Relaxed structures: In0.3125Ga0.6875As0.125Sb0.875/In0.125Al0.875As0.4375Sb0.5625 on GaSb(001)

Each layer is strained to the substrate's lattice, and an alloy is one quasirandom cell.

Bulk In0.125Al0.875As0.4375Sb0.5625, strained in its (001) plane (14 Al, 7 As, 2 In and 9 Sb atoms), relaxed in r2SCAN+rVV10:
32
Lattice="8.6394 0 0 0 8.6394 0 0 0 11.7245" pbc="T T T"
Al 4.325 4.179 0.596
Al 4.233 0.134 0.74
Al 8.618 4.305 0.706
In 0.084 0.024 0.86
Sb 2.187 4.2 2.178
Sb 6.358 0.03 2.325
As 2.297 0.143 2.271
Sb 6.434 4.28 2.253
In 2.285 6.566 3.688
Al 2.193 2.071 3.802
Al 6.34 6.479 3.785
Al 6.466 2.147 3.881
As 0.023 2.095 5.158
As 4.311 2.126 5.189
Sb 8.576 6.509 5.232
As 4.39 6.516 5.279
Al 4.324 4.302 6.443
Al 0.006 4.17 6.535
Al 4.335 0.027 6.611
Al 8.633 0.119 6.699
As 2.196 0.043 7.983
As 6.448 0.053 8.003
Sb 2.205 4.292 7.999
Sb 6.442 4.281 8.024
Al 2.182 6.596 9.361
Al 6.455 6.611 9.391
Al 6.344 2.04 9.492
Al 2.285 2.058 9.466
As 4.307 2.095 10.932
Sb 8.638 2.185 10.854
Sb 0.014 6.464 10.884
Sb 4.3 6.531 10.97

A superlattice of the two layers (20 Al, 14 As, 15 Ga, 13 In and 34 Sb atoms), relaxed in r2SCAN:
96
Lattice="8.6394 0 0 0 8.6394 0 0 0 36.3762" pbc="T T T"
Ga 4.378 0.002 0.706
Ga 4.361 4.305 0.749
Ga 8.622 4.258 0.717
In 8.601 0.054 0.783
Sb 2.159 4.325 2.178
Sb 6.501 4.376 2.326
Sb 2.287 8.612 2.274
Sb 6.367 8.544 2.425
In 2.171 2.184 3.907
In 6.479 2.162 4.003
In 2.246 6.429 3.985
Ga 6.399 6.441 4.026
As 4.397 6.386 5.519
Sb 4.289 2.246 5.649
Sb 8.578 6.489 5.586
Sb 0.042 2.117 5.683
Ga 4.327 4.444 7.042
Ga 8.637 4.328 7.105
In 4.248 8.517 7.116
Ga 0.092 8.599 7.208
Sb 6.456 4.341 8.595
Sb 2.183 4.36 8.584
As 2.09 8.611 8.68
Sb 6.559 8.625 8.695
Ga 2.159 2.096 10.059
Ga 6.466 2.19 10.135
Ga 2.142 6.555 10.076
Ga 6.475 6.455 10.156
Sb 4.31 2.133 11.648
Sb 8.635 2.249 11.636
Sb 0.008 6.409 11.601
Sb 4.292 6.51 11.621
Ga 4.311 4.34 13.121
Ga 8.629 4.369 13.226
Ga 4.321 8.623 13.2
In 8.607 8.613 13.257
Sb 2.193 4.358 14.661
Sb 6.42 4.442 14.733
Sb 2.26 8.616 14.8
Sb 6.347 8.519 14.865
In 2.193 2.218 16.395
In 6.432 2.191 16.363
In 2.294 6.434 16.509
Ga 6.327 6.454 16.511
Sb 8.621 2.248 18.044
Sb 8.548 6.402 17.977
Sb 4.325 2.178 18.139
As 4.394 6.48 18.128
Al 4.352 4.419 19.54
Al 8.589 4.342 19.622
In 0.065 8.628 19.646
Al 4.262 8.564 19.553
As 2.294 0.078 21.057
Sb 2.18 4.256 21.051
Sb 6.44 4.326 21.187
Sb 6.367 8.629 21.164
Al 2.211 2.047 22.577
In 2.251 6.584 22.59
Al 6.447 2.128 22.706
Al 6.362 6.503 22.703
As 0.03 2.081 23.951
As 4.299 2.112 24.011
As 4.381 6.523 24.144
Sb 8.575 6.516 24.144
Al 4.319 4.291 25.275
Al 0.01 4.141 25.363
Al 4.329 0.032 25.451
Al 8.637 0.141 25.537
As 2.192 0.052 26.806
As 6.45 0.061 26.821
Sb 2.202 4.283 26.83
Sb 6.444 4.27 26.848
Al 2.176 6.604 28.172
Al 6.46 6.618 28.201
Al 2.281 2.048 28.287
Al 6.347 2.031 28.313
As 4.305 2.075 29.727
Sb 0 2.169 29.673
Sb 0.016 6.48 29.701
Sb 4.298 6.548 29.767
Al 4.32 4.171 31.059
Al 8.624 4.305 31.214
Al 4.232 0.143 31.289
In 0.09 0.026 31.431
Sb 2.212 4.185 32.65
Sb 6.411 4.269 32.698
As 2.311 0.158 32.846
Sb 6.35 0.041 32.884
Al 6.305 6.427 34.245
In 2.341 6.522 34.175
Al 2.214 2.126 34.35
Al 6.464 2.204 34.389
As 0.008 2.234 35.642
Sb 8.571 6.402 35.585
As 4.35 2.174 35.744
As 4.413 6.456 35.797
